Relaxed structures: Ca2SnPBr3

A uniaxial stress strained Ca2SnPBr3 along [100]. Positive strain is tensile. The atoms and the rest of the lattice relaxed, so that the only stress is the imposed one.

Ca2SnPBr3 (P4/mmm), unstable to distortion according to a learned potential, relaxed in r2SCAN+rVV10 (VASP):
{"group": "P4/mmm", "cell": {"a": 5.904, "c": 5.835}, "sites": [["Br", "1a", 0, 0, 0], ["Br", "2e", 0, 0.5, 0.5], ["Ca", "2f", 0, 0.5, 0], ["P", "1c", 0.5, 0.5, 0], ["Sn", "1d", 0.5, 0.5, 0.5]]}

Ca2SnPBr3 (P4/mmm), -0.75% uniaxial strain along [100], relaxed in r2SCAN (VASP):
{"group": "Pmmm", "cell": {"a": 5.873, "b": 5.897, "c": 5.946}, "sites": [["Br", "1a", 0, 0, 0], ["Br", "1d", 0.5, 0, 0.5], ["Br", "1f", 0.5, 0.5, 0], ["Ca", "1c", 0, 0, 0.5], ["Ca", "1e", 0, 0.5, 0], ["P", "1g", 0, 0.5, 0.5], ["Sn", "1h", 0.5, 0.5, 0.5]]}

Ca2SnPBr3 (P4/mmm), -0.75% uniaxial strain along [100], relaxed in PBEsol (GPAW):
{"group": "Pmmm", "cell": {"a": 5.807, "b": 5.828, "c": 5.876}, "sites": [["Br", "1a", 0, 0, 0], ["Br", "1d", 0.5, 0, 0.5], ["Br", "1f", 0.5, 0.5, 0], ["Ca", "1c", 0, 0, 0.5], ["Ca", "1e", 0, 0.5, 0], ["P", "1g", 0, 0.5, 0.5], ["Sn", "1h", 0.5, 0.5, 0.5]]}

Ca2SnPBr3 (P4/mmm), +0.75% uniaxial strain along [100], relaxed in r2SCAN (VASP):
{"group": "Pmmm", "cell": {"a": 5.862, "b": 5.936, "c": 5.986}, "sites": [["Br", "1a", 0, 0, 0], ["Br", "1d", 0.5, 0, 0.5], ["Br", "1f", 0.5, 0.5, 0], ["Ca", "1c", 0, 0, 0.5], ["Ca", "1e", 0, 0.5, 0], ["P", "1g", 0, 0.5, 0.5], ["Sn", "1h", 0.5, 0.5, 0.5]]}

Ca2SnPBr3 (P4/mmm), +0.75% uniaxial strain along [100], relaxed in PBEsol (GPAW):
{"group": "Pmmm", "cell": {"a": 5.794, "b": 5.868, "c": 5.916}, "sites": [["Br", "1a", 0, 0, 0], ["Br", "1d", 0.5, 0, 0.5], ["Br", "1f", 0.5, 0.5, 0], ["Ca", "1c", 0, 0, 0.5], ["Ca", "1e", 0, 0.5, 0], ["P", "1g", 0, 0.5, 0.5], ["Sn", "1h", 0.5, 0.5, 0.5]]}

Ca2SnPBr3 (P4/mmm), +1.5% uniaxial strain along [100], relaxed in r2SCAN (VASP):
{"group": "Pmmm", "cell": {"a": 5.856, "b": 5.932, "c": 6.03}, "sites": [["Br", "1a", 0, 0, 0], ["Br", "1d", 0.5, 0, 0.5], ["Br", "1f", 0.5, 0.5, 0], ["Ca", "1c", 0, 0, 0.5], ["Ca", "1e", 0, 0.5, 0], ["P", "1g", 0, 0.5, 0.5], ["Sn", "1h", 0.5, 0.5, 0.5]]}

Ca2SnPBr3 (P4/mmm), +1.5% uniaxial strain along [100], relaxed in PBEsol (GPAW):
{"group": "Pmmm", "cell": {"a": 5.787, "b": 5.864, "c": 5.96}, "sites": [["Br", "1a", 0, 0, 0], ["Br", "1d", 0.5, 0, 0.5], ["Br", "1f", 0.5, 0.5, 0], ["Ca", "1c", 0, 0, 0.5], ["Ca", "1e", 0, 0.5, 0], ["P", "1g", 0, 0.5, 0.5], ["Sn", "1h", 0.5, 0.5, 0.5]]}

Ca2SnPBr3 (P4/mmm), +1.5% uniaxial strain along [100], relaxed in r2SCAN+rVV10 (VASP):
{"group": "Pmmm", "cell": {"a": 5.826, "b": 5.896, "c": 5.993}, "sites": [["Br", "1a", 0, 0, 0], ["Br", "1d", 0.5, 0, 0.5], ["Br", "1f", 0.5, 0.5, 0], ["Ca", "1c", 0, 0, 0.5], ["Ca", "1e", 0, 0.5, 0], ["P", "1g", 0, 0.5, 0.5], ["Sn", "1h", 0.5, 0.5, 0.5]]}

Ca2SnPBr3 (P4/mmm), +1.5% uniaxial strain along [100], other dimensions held, relaxed in r2SCAN (VASP):
{"group": "Pmmm", "cell": {"a": 5.867, "b": 5.941, "c": 6.03}, "sites": [["Br", "1a", 0, 0, 0], ["Br", "1d", 0.5, 0, 0.5], ["Br", "1f", 0.5, 0.5, 0], ["Ca", "1c", 0, 0, 0.5], ["Ca", "1e", 0, 0.5, 0], ["P", "1g", 0, 0.5, 0.5], ["Sn", "1h", 0.5, 0.5, 0.5]]}

Ca2SnPBr3 (P4/mmm), +1.5% uniaxial strain along [100], other dimensions held, relaxed in PBEsol (GPAW):
{"group": "Pmmm", "cell": {"a": 5.801, "b": 5.872, "c": 5.96}, "sites": [["Br", "1a", 0, 0, 0], ["Br", "1d", 0.5, 0, 0.5], ["Br", "1f", 0.5, 0.5, 0], ["Ca", "1c", 0, 0, 0.5], ["Ca", "1e", 0, 0.5, 0], ["P", "1g", 0, 0.5, 0.5], ["Sn", "1h", 0.5, 0.5, 0.5]]}
